Relaxed structures from a DFT study of gaseous MnS; name: manganese monosulfide

They can include metastable forms and fragments. An ion may have rearranged or come apart. Learned potentials proposed many of the starting structures.

The neutral form of MnS (1 Mn and 1 S atoms, sextet), relaxed in ωB97X-D3(BJ):
2
pbc="F F F"
Mn 0.856 -0.312 -0.462
S -0.856 0.312 0.462

The cation of MnS (1 Mn and 1 S atoms, charge +1, quintet), relaxed in ωB97X-D3(BJ):
2
pbc="F F F"
Mn 0.894 -0.313 -0.494
S -0.894 0.313 0.494

The anion of MnS (1 Mn and 1 S atoms, charge -1, septet), relaxed in ωB97X-D3(BJ):
2
pbc="F F F"
Mn 0.883 -0.356 -0.51
S -0.883 0.356 0.51
